Relaxed crystal structures

Li6Ti2O7 (C2/c), relaxed in r2SCAN:
{"group": "C2/c", "cell": {"a": 9.949, "b": 5.723, "c": 9.657, "beta": 101.22}, "sites": [["Li", "8f", 0.0647, 0.1431, 0.0972], ["Li", "8f", 0.0702, 0.3993, 0.6098], ["Li", "8f", 0.2038, 0.1263, 0.8863], ["Ti", "8f", 0.1839, 0.3883, 0.3695], ["O", "4e", 0, 0.3507, 0.25], ["O", "8f", 0.1224, 0.3825, 0.9747], ["O", "8f", 0.1361, 0.135, 0.5016], ["O", "8f", 0.2485, 0.1101, 0.2492]]}
